Relaxed surfaces of CsCuGeSe3 (P2221)

Miller indices refer to the conventional cell with roughly a = 5.7 Å, b = 10.3 Å, c = 5.7 Å. A slab's termination, or an adsorbate's site, needn't be the most stable one. Unless it was free, the lattice is the bulk crystal's, which may come from another functional.

A (100) slab (4 Cs, 4 Cu, 4 Ge and 12 Se atoms), relaxed in r2SCAN with the first 12 atoms held:
24
Lattice="5.6341 0 0 0 10.1127 0 0 0 26.343" pbc="T T F"
Ge 1.409 1.425 11.023
Ge 4.226 8.688 11.023
Se 0.062 2.733 12.414
Se 5.572 7.38 12.414
Se 2.817 0 12.487
Cs 2.817 5.056 12.469
Cu 4.226 1.454 13.856
Cu 1.409 8.659 13.856
Se 0 0 15.224
Cs 0 5.056 15.243
Se 2.755 2.733 15.297
Se 2.879 7.38 15.297
Cu 4.02 1.387 8.948
Cu 1.614 8.726 8.948
Se 2.388 2.803 9.266
Se 3.246 7.31 9.266
Cs 0 5.056 9.407
Se 0 0 9.525
Ge 1.459 1.405 16.749
Ge 4.175 8.708 16.749
Se 2.817 0 18.087
Se 0.22 2.73 18.1
Se 5.414 7.382 18.1
Cs 2.817 5.056 18.745

A (110) slab (6 Cs, 6 Cu, 6 Ge and 18 Se atoms), relaxed in r2SCAN:
36
Lattice="5.6341 0 0 0 11.5916 0 0 0 30.9641" pbc="T T F"
Se 2.549 5.71 8.086
Cs 5.493 7.922 8.707
Se 2.785 1.96 9.099
Ge 1.676 3.984 9.222
Se 3.06 9.959 10.39
Cu 1.826 0.365 10.459
Se 5.503 4.448 10.547
Cu 4.019 2.585 11.142
Cs 2.768 6.614 11.739
Se 5.594 0.765 11.797
Ge 4.281 10.336 12.34
Se 0 8.516 12.842
Se 2.73 3.086 13.141
Ge 1.403 1.269 13.755
Cs 5.601 5.098 14.182
Se 2.813 10.874 14.291
Cu 1.4 8.93 14.77
Se 2.878 7.115 15.352
Se 0.061 1.707 15.612
Cu 4.217 11.484 16.194
Se 5.631 9.54 16.673
Cs 2.784 3.725 16.782
Ge 4.22 7.553 17.21
Se 5.547 5.736 17.823
Se 2.817 0.306 18.122
Ge 1.464 10.078 18.624
Cs 5.585 2.209 19.225
Se 2.777 8.057 19.167
Cu 1.201 6.237 19.822
Se 2.686 4.375 20.417
Cu 4.644 8.458 20.505
Se 0.243 10.455 20.574
Ge 4.493 4.838 21.742
Se 5.602 6.862 21.865
Cs 2.676 0.9 22.257
Se 5.366 3.113 22.878

A (001) slab (8 Cs, 8 Cu, 8 Ge and 24 Se atoms), relaxed in r2SCAN with the first 20 atoms held:
48
Lattice="10.1127 0 0 0 11.3314 0 0 0 27.6482" pbc="T T F"
Cs 5.056 1.446 12.416
Se 0 1.464 12.416
Se 2.733 4.275 12.353
Se 0 7.13 12.416
Cs 5.056 7.111 12.416
Se 2.733 9.94 12.353
Se 7.38 4.275 12.478
Se 7.38 9.94 12.478
Ge 8.688 0 13.824
Cu 1.454 2.833 13.824
Ge 8.688 5.666 13.824
Cu 1.454 8.499 13.824
Se 7.38 1.391 15.17
Se 0 4.201 15.233
Cs 5.056 4.22 15.233
Se 7.38 7.057 15.17
Se 0 9.867 15.233
Cs 5.056 9.886 15.233
Se 2.733 1.391 15.295
Se 2.733 7.057 15.295
Ge 9.955 6.427 8.097
Cs 6.032 4.278 9.054
Se 7.965 7.342 9.124
Cs 5.428 9.823 9.109
Se 8.139 0.979 9.374
Cu 1.394 2.706 9.417
Se 2.096 7.03 9.421
Se 2.914 1.077 9.515
Se 9.7 10.443 9.603
Se 9.917 4.267 9.684
Cu 8.753 8.66 10.995
Ge 1.4 11.291 10.987
Cu 8.566 2.614 11.074
Ge 1.293 5.573 11.067
Ge 1.379 0.061 16.569
Ge 1.358 5.786 16.714
Cu 8.734 8.526 16.691
Cu 8.718 3.359 16.879
Ge 7.808 0.789 17.533
Se 10.07 1.465 17.92
Se 2.717 4.557 18.082
Se 9.758 6.797 18.058
Cu 0.998 8.569 18.106
Se 7.273 9.957 18.107
Se 2.644 10.089 18.071
Se 6.887 2.811 18.305
Cs 5.13 7.116 18.337
Cs 3.709 1.713 19.54
